Relaxed structures from a DFT study of interstitial H in amorphous In-Ga-Zn oxide (In:Ga:Zn = 3:1:2)

They can include metastable forms and reference structures, such as a clean host or a free molecule. Learned potentials proposed many of the starting structures, and made any amorphous part.

A periodic cell (Ga12HIn36O96Zn24, charge -1), relaxed in r2SCAN:
169
Lattice="12.9333 0 0 0 12.9333 0 0 0 12.9333" pbc="T T T"
O 4.764 8.469 0.022
O 3.973 11.549 0.058
O 7.105 6.798 0.156
O 8.03 4.223 0.267
Ga 0.964 4.849 0.26
O 7.048 10.613 0.415
Zn 3.324 2.522 0.574
O 7.629 0.765 0.653
In 6.107 4.901 0.749
O 10.266 3.017 0.91
O 12.172 5.163 0.993
O 4.29 5.719 0.978
O 10.634 12.658 0.968
O 0.18 0.552 1.235
O 1.705 6.546 1.242
In 8.857 11.55 1.197
Ga 12.753 11.673 1.186
Zn 11.149 6.797 1.256
Zn 8.434 7.773 1.292
O 1.942 3.737 1.362
O 12.07 8.574 1.362
In 1.29 8.672 1.429
Zn 5.824 9.239 1.415
O 1.516 10.87 1.704
O 3.068 1.109 1.993
O 9.433 9.661 2.007
In 3.504 11.876 2.098
O 5.575 12.648 2.132
In 10.839 1.415 2.19
In 8.893 4.329 2.247
O 9.53 6.414 2.289
Ga 7.223 1.074 2.494
In 3.048 5.263 2.522
O 7.073 8.356 2.642
Ga 11.116 9.457 2.719
O 8.709 2.239 2.815
O 4.727 10.087 2.837
O 12.075 10.994 2.843
In 1.184 1.38 2.941
O 6.856 4.927 2.851
O 12.463 2.569 2.997
O 8.042 12.312 3.052
In 12.494 4.591 3.164
Zn 4.136 1.982 3.397
O 1.672 8.763 3.538
O 6.021 1.92 3.597
O 12.174 6.648 3.598
O 4.144 6.953 3.565
In 6.198 11.342 3.723
O 10.44 4.357 3.764
O 4.108 3.965 3.862
In 6.435 6.789 3.883
Zn 8.53 8.973 3.896
O 1.474 5.216 4.006
In 0.963 10.871 4.02
O 10.546 0.662 4.146
O 2.852 11.816 4.107
O 10.546 8.83 4.35
In 10.257 6.455 4.381
H 3.716 6.663 4.395
O 0.451 0.033 4.541
In 3.725 8.999 4.525
O 2.472 1.925 4.572
Zn 9.599 2.636 4.587
In 6.233 3.635 4.758
In 0.858 7.237 4.837
O 8.355 7.148 4.889
In 9.053 12.28 4.928
O 7.771 10.408 4.993
In 2.452 3.869 5.356
Zn 2.187 0.259 5.499
O 5.62 8.193 5.456
O 5.497 12.195 5.5
O 8.244 3.796 5.571
O 6.186 5.556 5.634
O 8.168 1.007 5.694
In 11.829 0.667 5.845
O 0.288 9.944 5.772
Zn 11.284 9.9 5.771
O 2.763 7.368 5.893
Ga 4.114 11.06 6.081
O 10.793 2.54 6.226
O 10.571 11.746 6.31
O 0.605 3.706 6.402
O 10.402 5.833 6.485
O 5.67 2.641 6.617
In 8.151 5.72 6.59
In 4.647 6.539 6.614
O 0.017 6.976 6.725
In 6.925 9.265 6.704
In 6.415 0.717 6.778
O 3.611 4.696 6.798
O 2.839 12.108 6.944
In 11.775 4.34 7.193
In 8.96 2.599 7.287
O 0.11 0.764 7.529
O 3.089 2.063 7.464
Zn 11.216 7.321 7.628
O 11.007 9.266 7.607
O 5.039 10.219 7.601
Zn 1.156 2.372 7.679
Zn 1.673 7.091 7.713
O 7.656 7.518 7.676
Zn 0.328 9.93 7.686
Ga 4.482 3.384 7.854
O 7.854 10.651 8.009
Ga 3.478 0.399 8.175
O 7.86 1.219 8.292
O 8.433 4.421 8.3
In 9.966 10.946 8.261
O 5.246 0.009 8.441
O 4.505 7.492 8.435
O 5.455 4.873 8.618
O 1.666 8.83 8.725
O 10.858 3.242 8.836
O 2.401 5.824 9.003
In 3.67 9.337 8.976
O 12.418 5.62 9.197
O 10.051 6.856 9.217
In 6.174 11.188 9.221
Zn 0.366 12.753 9.203
O 12.771 10.931 9.254
Ga 4.186 5.943 9.424
Ga 8.313 7.425 9.383
O 0.947 3.188 9.504
Zn 9.935 4.805 9.527
O 2.294 0.418 9.586
Zn 7.017 4.341 9.665
O 9.943 12.317 9.716
O 4.23 2.91 9.814
Ga 1.05 5.011 9.915
Zn 12.047 2.468 10.105
In 8.293 0.783 10.19
Zn 2.47 2.348 10.29
O 5.182 9.671 10.429
O 7.535 6.094 10.454
O 7.809 8.758 10.547
Zn 11.498 6.71 10.566
O 2.679 10.738 10.56
In 0.815 9.719 10.718
O 7.142 2.692 10.777
O 12.526 0.734 10.859
O 7.149 12.046 10.875
O 4.573 6.417 11.112
O 12.213 8.364 11.071
Ga 5.371 2.419 11.212
In 6.147 7.773 11.449
In 3.097 12.654 11.412
O 4.978 0.643 11.495
O 9.725 1.452 11.504
O 10.402 5.109 11.451
Zn 7.946 10.369 11.504
O 1.631 5.484 11.624
In 10.885 12.553 11.624
Zn 3.768 9.842 12.032
O 2.325 1.575 12.092
O 12.769 3.337 12.062
Zn 8.66 5.932 12.122
O 9.668 10.827 12.198
O 2.025 8.728 12.364
O 12.438 10.978 12.407
Zn 0.437 1.519 12.508
In 11.003 9.268 12.456
In 3.166 6.87 12.573
Zn 8.516 2.375 12.719
Ga 11.206 4.014 12.692
O 9.878 7.538 12.778
O 5.043 3.163 12.886
In 6.004 12.444 12.911

A periodic cell (Ga12HIn36O96Zn24, charge -1), relaxed in HSE06:
169
Lattice="12.9333 0 0 0 12.9333 0 0 0 12.9333" pbc="T T T"
O 4.794 8.475 0.028
In 6.009 12.447 0.003
O 7.119 6.782 0.148
O 3.987 11.558 0.075
Ga 0.987 4.865 0.249
O 8.025 4.217 0.279
O 7.062 10.633 0.429
Zn 3.324 2.514 0.563
O 7.58 0.795 0.674
In 6.114 4.895 0.752
O 10.271 3.032 0.917
O 12.2 5.174 0.984
O 4.304 5.718 0.967
O 10.57 12.701 0.966
O 0.196 0.514 1.238
O 1.732 6.555 1.245
In 8.859 11.534 1.225
Ga 12.826 11.64 1.164
O 1.97 3.764 1.339
Zn 11.163 6.807 1.267
Zn 8.445 7.747 1.304
O 12.083 8.587 1.373
In 1.298 8.656 1.435
Zn 5.836 9.245 1.439
O 1.555 10.829 1.68
O 3.052 1.116 1.999
O 9.445 9.68 2.061
In 3.517 11.884 2.102
In 10.816 1.417 2.194
In 8.887 4.325 2.25
O 5.568 12.64 2.159
O 9.547 6.388 2.292
Ga 7.218 1.08 2.511
In 3.066 5.261 2.511
O 7.095 8.34 2.647
Ga 11.136 9.472 2.739
O 8.707 2.247 2.815
O 6.855 4.939 2.846
O 12.108 11.003 2.809
O 12.472 2.559 2.935
O 4.738 10.091 2.859
In 1.17 1.343 2.957
In 12.491 4.569 3.131
O 8.031 12.316 3.065
Zn 4.114 1.987 3.403
O 6.006 1.944 3.581
O 12.179 6.608 3.585
O 4.145 6.957 3.553
O 1.637 8.761 3.555
In 6.189 11.35 3.748
O 10.453 4.346 3.761
O 4.095 3.972 3.867
In 6.449 6.791 3.89
Zn 8.557 8.978 3.917
O 1.469 5.187 3.981
In 0.959 10.886 4.003
O 2.802 11.862 4.062
O 10.529 0.686 4.161
In 10.276 6.446 4.378
H 3.698 6.691 4.378
O 10.598 8.83 4.365
In 3.723 8.995 4.53
O 0.42 0.053 4.554
O 2.448 1.932 4.577
Zn 9.623 2.648 4.576
In 6.216 3.634 4.757
In 0.872 7.181 4.799
O 8.38 7.125 4.883
In 9.039 12.292 4.931
O 7.752 10.407 4.999
In 2.43 3.868 5.348
Zn 2.165 0.253 5.5
O 8.228 3.798 5.538
O 5.625 8.174 5.453
O 5.439 12.178 5.508
O 6.193 5.549 5.629
O 8.086 0.977 5.685
O 2.769 7.313 5.849
O 0.281 10.138 5.806
In 11.8 0.626 5.875
Zn 11.315 9.851 5.871
Ga 4.087 11.018 6.108
O 10.714 2.482 6.279
O 10.53 11.772 6.322
O 0.578 3.737 6.409
O 10.425 5.801 6.472
O 5.691 2.624 6.631
In 8.164 5.72 6.582
In 4.629 6.502 6.579
O 0.014 7.16 6.674
In 6.911 9.245 6.712
In 6.357 0.674 6.784
O 3.614 4.652 6.786
O 2.781 12.06 6.954
In 8.816 2.563 7.216
In 11.697 4.242 7.164
O 0.098 0.791 7.533
O 3.078 2.027 7.452
Zn 11.212 7.328 7.622
O 10.682 9.21 7.566
Zn 0.698 10.18 7.627
O 5.03 10.206 7.611
Zn 1.152 2.4 7.684
Zn 1.636 7.126 7.701
O 7.661 7.504 7.672
Ga 4.476 3.347 7.856
O 7.779 10.666 8
Ga 3.423 0.366 8.179
In 9.871 10.951 8.238
O 7.837 1.15 8.28
O 8.438 4.385 8.266
O 4.572 7.466 8.386
O 5.19 12.911 8.433
O 5.438 4.831 8.633
O 1.765 8.873 8.697
O 10.922 3.288 8.885
O 2.427 5.873 8.979
In 3.75 9.274 9.003
O 12.48 5.713 9.19
O 10.048 6.829 9.222
O 12.876 10.936 9.203
In 6.151 11.201 9.23
Zn 0.313 12.799 9.233
Ga 4.211 5.954 9.401
Ga 8.321 7.425 9.377
O 0.991 3.229 9.51
Zn 9.933 4.81 9.522
O 2.278 0.404 9.606
Zn 7.026 4.335 9.65
O 9.932 12.267 9.735
O 4.237 2.855 9.798
Ga 1.083 5.056 9.895
In 8.292 0.765 10.178
Zn 12.103 2.533 10.159
Zn 2.476 2.332 10.3
O 7.554 6.082 10.442
O 5.206 9.675 10.436
Zn 11.517 6.736 10.549
O 7.817 8.745 10.558
O 2.695 10.733 10.6
In 0.84 9.723 10.69
O 7.138 2.676 10.752
O 12.488 0.747 10.881
O 7.146 12.041 10.866
O 4.564 6.49 11.077
O 12.229 8.399 11.067
Ga 5.378 2.402 11.205
In 3.116 12.645 11.416
O 4.985 0.632 11.516
O 9.683 1.424 11.509
O 10.417 5.116 11.464
In 6.169 7.773 11.468
Zn 7.962 10.377 11.504
O 1.657 5.493 11.618
In 10.853 12.561 11.652
O 2.325 1.549 12.094
O 12.768 3.332 12.075
Zn 8.672 5.924 12.116
Zn 3.767 9.842 12.064
O 9.678 10.813 12.232
O 2.037 8.711 12.374
O 12.432 10.99 12.403
Zn 0.44 1.505 12.523
In 11.027 9.274 12.462
In 3.187 6.876 12.574
Zn 8.505 2.366 12.729
Ga 11.216 4.029 12.708
O 9.897 7.559 12.799
O 5.036 3.18 12.857

A periodic cell (Ga12In36O96Zn24), relaxed in r2SCAN:
168
Lattice="12.9333 0 0 0 12.9333 0 0 0 12.9333" pbc="T T T"
O 4.007 11.481 0.005
O 7.169 6.783 0.181
O 8.014 4.165 0.287
O 7.091 10.623 0.352
O 7.651 0.73 0.643
Ga 1.128 4.917 0.574
Zn 3.325 2.527 0.67
In 6.116 4.838 0.784
O 10.301 3.023 0.935
O 4.318 5.67 1.022
O 10.693 12.668 0.979
O 12.257 5.099 1.068
In 8.883 11.607 1.112
Zn 11.208 6.744 1.163
O 0.155 0.656 1.29
Zn 8.51 7.782 1.25
Zn 5.914 9.263 1.339
Ga 12.699 11.772 1.281
O 1.797 6.551 1.354
O 12.122 8.491 1.374
In 1.293 8.678 1.411
O 1.991 3.665 1.622
O 9.634 9.621 1.576
O 1.577 11.021 1.903
In 3.558 11.81 2.019
O 3.105 0.987 2.096
O 5.584 12.604 2.125
In 10.898 1.443 2.203
In 8.926 4.306 2.232
O 9.593 6.415 2.217
Ga 7.25 1.048 2.49
O 7.172 8.44 2.609
In 3.17 5.377 2.721
Ga 11.117 9.418 2.663
O 4.743 10.079 2.747
O 8.743 2.2 2.806
O 6.897 4.917 2.861
O 12.094 10.93 2.877
In 1.228 1.421 2.976
O 8.062 12.256 3.009
O 12.472 2.556 3.206
In 12.531 4.598 3.331
Zn 4.18 1.876 3.5
O 1.587 8.713 3.463
O 6.074 1.91 3.598
O 4.284 6.888 3.665
In 6.222 11.291 3.707
O 10.415 4.359 3.794
O 12.167 6.635 3.84
In 6.391 6.825 3.81
O 4.131 3.872 3.908
Zn 8.432 8.939 4.033
O 10.596 0.551 4.087
O 1.516 5.268 4.12
In 0.99 10.754 4.115
In 3.666 8.826 4.21
In 10.171 6.448 4.343
O 10.401 8.887 4.257
O 0.583 12.82 4.54
O 2.493 1.828 4.649
Zn 9.461 2.601 4.598
In 6.188 3.701 4.732
O 3.076 10.84 4.715
O 8.274 7.128 4.861
In 9.063 12.258 4.89
O 7.759 10.454 5.033
In 0.821 7.308 5.069
O 5.557 8.441 5.332
In 2.47 3.809 5.369
O 5.497 12.269 5.425
O 8.218 1.013 5.645
O 8.169 3.814 5.61
O 6.097 5.65 5.637
Zn 11.184 9.883 5.722
In 11.816 0.676 5.756
O 0.184 9.635 5.758
Zn 1.829 0.534 5.946
O 2.673 7.819 5.871
O 10.743 2.525 6.16
Ga 4.072 11.378 6.183
O 0.543 3.609 6.259
In 4.36 6.656 6.268
O 10.581 11.737 6.29
O 5.576 2.662 6.55
O 10.236 5.867 6.455
In 8.008 5.741 6.616
In 6.45 0.799 6.71
In 6.807 9.279 6.737
O 3.536 4.788 6.804
In 11.727 4.421 6.886
O 12.781 6.633 6.907
O 2.811 12.307 7.099
O 0.268 0.816 7.334
In 8.989 2.686 7.313
O 3.008 2.192 7.45
O 4.846 10.256 7.477
Zn 11.016 7.329 7.614
O 10.905 9.261 7.568
O 7.699 7.584 7.673
Zn 0.2 9.869 7.686
Zn 1.089 2.584 7.781
Ga 4.458 3.456 7.822
O 7.737 10.678 8.01
O 4.519 7.462 8.214
In 9.883 10.959 8.225
O 5.27 0.049 8.35
Ga 3.534 0.624 8.298
O 7.836 1.325 8.261
O 8.451 4.462 8.349
Zn 1.011 6.939 8.422
O 11.057 3.446 8.707
O 5.445 4.789 8.708
O 1.514 8.804 8.816
In 3.559 9.202 8.83
O 12.736 11.026 9.148
Zn 0.435 12.807 9.102
O 2.392 5.778 9.185
In 6.037 11.209 9.193
Ga 4.202 6.002 9.303
O 10.062 6.866 9.282
Ga 8.308 7.421 9.393
Zn 10.024 4.859 9.514
O 2.282 0.493 9.635
O 0.976 3.242 9.582
O 9.92 12.392 9.608
O 4.236 2.692 9.747
Zn 7.035 4.309 9.707
O 12.663 5.994 9.764
In 8.258 0.781 10.146
Zn 12.034 2.559 10.12
Ga 1.129 4.97 10.272
O 5.059 9.655 10.269
Zn 2.468 2.385 10.413
O 7.515 6.098 10.462
O 7.784 8.761 10.546
O 2.587 10.769 10.586
In 0.728 9.848 10.737
O 12.54 0.749 10.764
O 7.136 2.654 10.811
O 7.1 12.053 10.809
Zn 11.322 6.887 10.862
O 4.549 6.532 11.009
O 12.052 8.652 11.026
Ga 5.355 2.374 11.21
O 9.722 1.456 11.449
Zn 7.96 10.411 11.41
In 3.049 12.645 11.448
O 4.949 0.602 11.489
O 10.328 4.979 11.472
In 6.186 7.723 11.452
In 10.913 12.594 11.528
O 12.701 3.264 11.95
O 1.919 5.21 11.906
Zn 3.756 9.795 11.925
Zn 8.651 5.844 12.122
O 9.664 10.957 12.068
O 2.32 1.565 12.193
O 2.04 8.686 12.398
Zn 0.406 1.502 12.481
O 12.485 11.048 12.505
In 3.256 6.85 12.61
O 10.064 7.423 12.588
In 10.941 9.385 12.576
Zn 8.537 2.355 12.686
Ga 11.26 4.003 12.711
O 5.024 3.12 12.887
O 4.82 8.487 12.912
In 6.014 12.427 12.873
